Relaxed structures from a DFT study of CH3CH2CH2 adsorbed on Al-terminated Al3Ti(110)

They can include metastable forms and reference structures, such as a clean host or a free molecule. Learned potentials proposed many of the starting structures, and made any amorphous part.

A slab (Al66C3H7Ti18), relaxed in rev-vdW-DF2 with the first 48 atoms held:
94
Lattice="10.842 0 0 -2.7105 12.9145 0 0 0 25" pbc="T T F"
Al 1.355 2.152 6
Al 4.066 2.152 6
Al 6.776 2.152 6
Al 9.487 2.152 6
Al -1.355 6.457 6
Al 1.355 6.457 6
Al 4.066 6.457 6
Al 6.776 6.457 6
Al -1.355 10.762 6
Al 1.355 10.762 6
Al 4.066 10.762 6
Al 6.776 10.762 6
Al 0 0 7.355
Ti 2.711 0 7.355
Al 5.421 0 7.355
Ti 8.132 0 7.355
Ti 0 4.305 7.355
Al 2.71 4.305 7.355
Ti 5.421 4.305 7.355
Al 8.132 4.305 7.355
Al 0 8.61 7.355
Ti 2.711 8.61 7.355
Al 5.421 8.61 7.355
Ti 8.131 8.61 7.355
Al 1.355 2.152 8.71
Al 4.066 2.152 8.71
Al 6.776 2.152 8.71
Al 9.487 2.152 8.71
Al -1.355 6.457 8.71
Al 1.355 6.457 8.71
Al 4.066 6.457 8.71
Al 6.776 6.457 8.71
Al -1.355 10.762 8.71
Al 1.355 10.762 8.71
Al 4.066 10.762 8.71
Al 6.776 10.762 8.71
Ti 0 0 10.066
Al 2.711 0 10.066
Ti 5.421 0 10.066
Al 8.132 0 10.066
Al 0 4.305 10.066
Ti 2.71 4.305 10.066
Al 5.421 4.305 10.066
Ti 8.132 4.305 10.066
Ti 0 8.61 10.066
Al 2.711 8.61 10.066
Ti 5.421 8.61 10.066
Al 8.131 8.61 10.066
Al 1.347 2.148 11.41
Al 4.063 2.152 11.411
Al 6.772 2.154 11.406
Al 9.482 2.154 11.406
Al -1.35 6.457 11.372
Al 1.356 6.456 11.406
Al 4.063 6.458 11.367
Al -1.352 10.763 11.409
Al 1.363 10.765 11.41
Al 4.07 10.758 11.406
Al 6.781 10.76 11.408
Al 6.776 6.46 11.49
Ti 2.71 -0.001 12.786
Ti -0.006 4.303 12.772
Ti 5.4 4.303 12.765
Ti 2.716 8.607 12.773
Ti 8.155 8.616 12.759
Ti 5.421 12.911 12.787
Al 5.421 0.002 12.968
Al 2.697 4.282 12.952
Al 8.11 4.351 12.99
Al 0.014 8.626 12.954
Al 5.441 8.566 12.962
Al -2.711 12.91 12.968
Al 4.038 6.429 13.993
Al -1.33 6.474 14.002
Al 1.349 2.151 14.067
Al 4.065 2.158 14.067
Al 6.767 2.169 14.057
Al 9.48 2.153 14.055
Al 1.353 6.455 14.053
Al 6.786 10.738 14.063
Al -1.353 10.756 14.063
Al 1.362 10.761 14.066
Al 4.071 10.758 14.058
Al 6.783 6.475 14.362
H 7.763 4.113 16.227
C 6.61 6.667 16.376
H 5.829 7.439 16.514
H 5.392 4.889 16.681
H 7.543 7.109 16.77
C 7.425 4.413 17.235
C 6.257 5.393 17.152
H 8.288 4.872 17.743
H 7.156 3.498 17.785
H 5.935 5.652 18.177

A slab (Al66C3H7Ti18), relaxed in rev-vdW-DF2 with the first 48 atoms held:
94
Lattice="10.842 0 0 -2.7105 12.9145 0 0 0 25" pbc="T T F"
Al 1.355 2.152 6
Al 4.066 2.152 6
Al 6.776 2.152 6
Al 9.487 2.152 6
Al -1.355 6.457 6
Al 1.355 6.457 6
Al 4.066 6.457 6
Al 6.776 6.457 6
Al -1.355 10.762 6
Al 1.355 10.762 6
Al 4.066 10.762 6
Al 6.776 10.762 6
Al 0 0 7.355
Ti 2.711 0 7.355
Al 5.421 0 7.355
Ti 8.132 0 7.355
Ti 0 4.305 7.355
Al 2.71 4.305 7.355
Ti 5.421 4.305 7.355
Al 8.132 4.305 7.355
Al 0 8.61 7.355
Ti 2.711 8.61 7.355
Al 5.421 8.61 7.355
Ti 8.131 8.61 7.355
Al 1.355 2.152 8.71
Al 4.066 2.152 8.71
Al 6.776 2.152 8.71
Al 9.487 2.152 8.71
Al -1.355 6.457 8.71
Al 1.355 6.457 8.71
Al 4.066 6.457 8.71
Al 6.776 6.457 8.71
Al -1.355 10.762 8.71
Al 1.355 10.762 8.71
Al 4.066 10.762 8.71
Al 6.776 10.762 8.71
Ti 0 0 10.066
Al 2.711 0 10.066
Ti 5.421 0 10.066
Al 8.132 0 10.066
Al 0 4.305 10.066
Ti 2.71 4.305 10.066
Al 5.421 4.305 10.066
Ti 8.132 4.305 10.066
Ti 0 8.61 10.066
Al 2.711 8.61 10.066
Ti 5.421 8.61 10.066
Al 8.131 8.61 10.066
Al 1.351 2.15 11.406
Al 4.058 2.156 11.41
Al 6.773 2.154 11.409
Al 9.483 2.151 11.41
Al -1.351 6.456 11.408
Al 1.363 6.454 11.409
Al 4.072 6.463 11.406
Al 6.782 6.458 11.408
Al -1.352 10.761 11.371
Al 1.356 10.763 11.404
Al 4.062 10.763 11.368
Al 6.776 10.759 11.493
Ti 2.705 -0.001 12.771
Ti 8.11 0.004 12.763
Ti 0.001 4.3 12.786
Ti 5.42 4.313 12.787
Ti 2.716 8.612 12.773
Ti 8.155 8.604 12.758
Al 5.407 0.021 12.953
Al 2.711 4.304 12.966
Al 8.132 4.307 12.97
Al 0.013 8.592 12.954
Al 5.442 8.656 12.972
Al 8.112 12.871 12.984
Al -1.331 10.738 13.999
Al 4.036 10.785 13.996
Al 1.35 2.148 14.054
Al 9.477 2.133 14.064
Al 4.06 2.154 14.068
Al 6.774 2.151 14.063
Al -1.353 6.462 14.062
Al 1.361 6.456 14.067
Al 4.071 6.463 14.055
Al 6.786 6.483 14.062
Al 1.352 10.765 14.052
Al 6.773 10.776 14.365
H -2.379 12.771 16.214
C 6.706 10.569 16.382
H 6.4 9.515 16.524
H -2 10.31 16.714
H 5.882 11.191 16.774
C 7.99 10.862 17.164
C -2.518 12.351 17.226
H 10.216 -0.001 17.703
H -1.596 12.542 17.794
H 7.905 10.471 18.195

A slab (Al66C3H7Ti18), relaxed in rev-vdW-DF2 with the first 48 atoms held:
94
Lattice="10.842 0 0 -2.7105 12.9145 0 0 0 25" pbc="T T F"
Al 1.355 2.152 6
Al 4.066 2.152 6
Al 6.776 2.152 6
Al 9.487 2.152 6
Al -1.355 6.457 6
Al 1.355 6.457 6
Al 4.066 6.457 6
Al 6.776 6.457 6
Al -1.355 10.762 6
Al 1.355 10.762 6
Al 4.066 10.762 6
Al 6.776 10.762 6
Al 0 0 7.355
Ti 2.711 0 7.355
Al 5.421 0 7.355
Ti 8.132 0 7.355
Ti 0 4.305 7.355
Al 2.71 4.305 7.355
Ti 5.421 4.305 7.355
Al 8.132 4.305 7.355
Al 0 8.61 7.355
Ti 2.711 8.61 7.355
Al 5.421 8.61 7.355
Ti 8.131 8.61 7.355
Al 1.355 2.152 8.71
Al 4.066 2.152 8.71
Al 6.776 2.152 8.71
Al 9.487 2.152 8.71
Al -1.355 6.457 8.71
Al 1.355 6.457 8.71
Al 4.066 6.457 8.71
Al 6.776 6.457 8.71
Al -1.355 10.762 8.71
Al 1.355 10.762 8.71
Al 4.066 10.762 8.71
Al 6.776 10.762 8.71
Ti 0 0 10.066
Al 2.711 0 10.066
Ti 5.421 0 10.066
Al 8.132 0 10.066
Al 0 4.305 10.066
Ti 2.71 4.305 10.066
Al 5.421 4.305 10.066
Ti 8.132 4.305 10.066
Ti 0 8.61 10.066
Al 2.711 8.61 10.066
Ti 5.421 8.61 10.066
Al 8.131 8.61 10.066
Al 1.359 2.15 11.41
Al 4.069 2.153 11.41
Al 6.784 2.157 11.41
Al 9.491 2.151 11.406
Al 1.35 6.462 11.406
Al 4.057 6.454 11.409
Al 6.772 6.457 11.409
Al 9.481 6.458 11.407
Al 1.359 10.762 11.369
Al 4.065 10.763 11.405
Al 6.772 10.761 11.369
Al -1.355 10.759 11.491
Ti 2.732 0.004 12.764
Ti 8.136 0 12.77
Ti -0.001 4.307 12.787
Ti 5.421 4.306 12.787
Ti 2.705 8.612 12.772
Ti 8.108 8.604 12.759
Al 5.434 0.021 12.953
Al 2.71 4.301 12.968
Al 8.132 4.31 12.969
Al 5.407 8.591 12.954
Al -0.021 8.657 12.973
Al -2.691 12.87 12.984
Al 6.751 10.738 13.997
Al 1.384 10.785 13.997
Al 1.363 2.134 14.064
Al 4.067 2.147 14.065
Al 6.783 2.152 14.067
Al 9.492 2.151 14.056
Al 1.349 6.46 14.057
Al 4.059 6.457 14.067
Al 6.774 6.464 14.064
Al 9.478 6.482 14.061
Al 4.068 10.765 14.052
Al -1.352 10.777 14.368
H 7.743 12.735 16.217
C -1.295 10.573 16.384
H -0.959 9.529 16.53
H 7.415 10.259 16.695
H -0.493 11.22 16.782
C 8.249 10.829 17.157
C 7.878 12.309 17.226
H -2.167 12.886 17.721
H 6.943 12.472 17.783
H 8.333 10.432 18.186

A slab (Al66C3H7Ti18), relaxed in rev-vdW-DF2 with the first 48 atoms held:
94
Lattice="10.842 0 0 -2.7105 12.9145 0 0 0 25" pbc="T T F"
Al 1.355 2.152 6
Al 4.066 2.152 6
Al 6.776 2.152 6
Al 9.487 2.152 6
Al -1.355 6.457 6
Al 1.355 6.457 6
Al 4.066 6.457 6
Al 6.776 6.457 6
Al -1.355 10.762 6
Al 1.355 10.762 6
Al 4.066 10.762 6
Al 6.776 10.762 6
Al 0 0 7.355
Ti 2.711 0 7.355
Al 5.421 0 7.355
Ti 8.132 0 7.355
Ti 0 4.305 7.355
Al 2.71 4.305 7.355
Ti 5.421 4.305 7.355
Al 8.132 4.305 7.355
Al 0 8.61 7.355
Ti 2.711 8.61 7.355
Al 5.421 8.61 7.355
Ti 8.131 8.61 7.355
Al 1.355 2.152 8.71
Al 4.066 2.152 8.71
Al 6.776 2.152 8.71
Al 9.487 2.152 8.71
Al -1.355 6.457 8.71
Al 1.355 6.457 8.71
Al 4.066 6.457 8.71
Al 6.776 6.457 8.71
Al -1.355 10.762 8.71
Al 1.355 10.762 8.71
Al 4.066 10.762 8.71
Al 6.776 10.762 8.71
Ti 0 0 10.066
Al 2.711 0 10.066
Ti 5.421 0 10.066
Al 8.132 0 10.066
Al 0 4.305 10.066
Ti 2.71 4.305 10.066
Al 5.421 4.305 10.066
Ti 8.132 4.305 10.066
Ti 0 8.61 10.066
Al 2.711 8.61 10.066
Ti 5.421 8.61 10.066
Al 8.131 8.61 10.066
Al 4.073 2.148 11.409
Al 1.358 2.151 11.41
Al 6.781 2.155 11.406
Al 9.491 2.154 11.407
Al 1.357 6.457 11.368
Al 4.064 6.456 11.405
Al 6.771 6.458 11.371
Al -1.36 10.761 11.409
Al 1.35 10.758 11.406
Al 4.058 10.764 11.409
Al 6.772 10.764 11.408
Al -1.355 6.461 11.491
Ti 8.13 0.005 12.785
Ti 0.02 4.303 12.764
Ti 5.426 4.304 12.773
Ti 2.704 8.607 12.773
Ti 8.107 8.617 12.758
Ti 0 12.905 12.787
Al 5.42 0.001 12.965
Al 2.724 4.283 12.953
Al 8.153 4.351 12.99
Al -0.021 8.567 12.962
Al 5.406 8.626 12.955
Al -2.711 12.912 12.97
Al 1.38 6.429 13.995
Al 6.748 6.474 14.001
Al 4.07 2.15 14.069
Al 1.356 2.155 14.065
Al 6.781 2.157 14.053
Al 9.496 2.17 14.058
Al 4.066 6.455 14.053
Al -1.367 10.736 14.064
Al 1.35 10.756 14.056
Al 4.059 10.763 14.067
Al 6.772 10.758 14.062
Al 9.478 6.477 14.358
H 8.519 4.111 16.233
C -1.214 6.684 16.373
H -0.447 7.47 16.511
H 0.029 4.929 16.704
H 8.685 7.114 16.755
C 8.841 4.424 17.242
C -0.849 5.422 17.162
H 7.964 4.872 17.737
H 9.119 3.518 17.801
H -0.542 5.694 18.189

A slab (Al66C3H7Ti18), relaxed in rev-vdW-DF2 with the first 48 atoms held:
94
Lattice="10.842 0 0 -2.7105 12.9145 0 0 0 25" pbc="T T F"
Al 1.355 2.152 6
Al 4.066 2.152 6
Al 6.776 2.152 6
Al 9.487 2.152 6
Al -1.355 6.457 6
Al 1.355 6.457 6
Al 4.066 6.457 6
Al 6.776 6.457 6
Al -1.355 10.762 6
Al 1.355 10.762 6
Al 4.066 10.762 6
Al 6.776 10.762 6
Al 0 0 7.355
Ti 2.711 0 7.355
Al 5.421 0 7.355
Ti 8.132 0 7.355
Ti 0 4.305 7.355
Al 2.71 4.305 7.355
Ti 5.421 4.305 7.355
Al 8.132 4.305 7.355
Al 0 8.61 7.355
Ti 2.711 8.61 7.355
Al 5.421 8.61 7.355
Ti 8.131 8.61 7.355
Al 1.355 2.152 8.71
Al 4.066 2.152 8.71
Al 6.776 2.152 8.71
Al 9.487 2.152 8.71
Al -1.355 6.457 8.71
Al 1.355 6.457 8.71
Al 4.066 6.457 8.71
Al 6.776 6.457 8.71
Al -1.355 10.762 8.71
Al 1.355 10.762 8.71
Al 4.066 10.762 8.71
Al 6.776 10.762 8.71
Ti 0 0 10.066
Al 2.711 0 10.066
Ti 5.421 0 10.066
Al 8.132 0 10.066
Al 0 4.305 10.066
Ti 2.71 4.305 10.066
Al 5.421 4.305 10.066
Ti 8.132 4.305 10.066
Ti 0 8.61 10.066
Al 2.711 8.61 10.066
Ti 5.421 8.61 10.066
Al 8.131 8.61 10.066
Al 9.491 2.15 11.406
Al 1.359 2.15 11.409
Al 4.069 2.153 11.407
Al 6.784 2.156 11.41
Al 1.351 6.46 11.407
Al 4.058 6.453 11.409
Al 6.773 6.457 11.409
Al 9.482 6.459 11.409
Al 1.36 10.762 11.364
Al 4.066 10.762 11.407
Al 6.773 10.763 11.363
Al -1.356 10.762 11.488
Ti 2.732 0.005 12.758
Ti 8.137 0 12.773
Ti 0 4.304 12.788
Ti 5.421 4.305 12.785
Ti 2.705 8.609 12.772
Ti 8.11 8.605 12.761
Al 5.433 0.018 12.956
Al 2.71 4.302 12.967
Al 8.132 4.308 12.968
Al 5.407 8.588 12.954
Al -0.022 8.651 12.981
Al -2.689 12.87 12.981
Al 6.747 10.741 13.986
Al 1.381 10.777 13.989
Al 1.366 2.132 14.064
Al 4.068 2.152 14.059
Al 6.782 2.153 14.068
Al 9.492 2.151 14.058
Al 1.349 6.458 14.058
Al 4.059 6.456 14.066
Al 6.775 6.462 14.064
Al 9.477 6.477 14.064
Al 4.064 10.762 14.054
Al -1.346 10.765 14.358
H 0.732 12.518 16.24
C -1.477 10.736 16.388
H 8.351 10.365 16.622
H -1.742 12.888 16.617
H -0.785 9.95 16.747
C -1.211 12.058 17.122
C 0.272 12.401 17.236
H 3.142 0.43 17.781
H 0.819 11.605 17.767
H -1.641 12.009 18.139
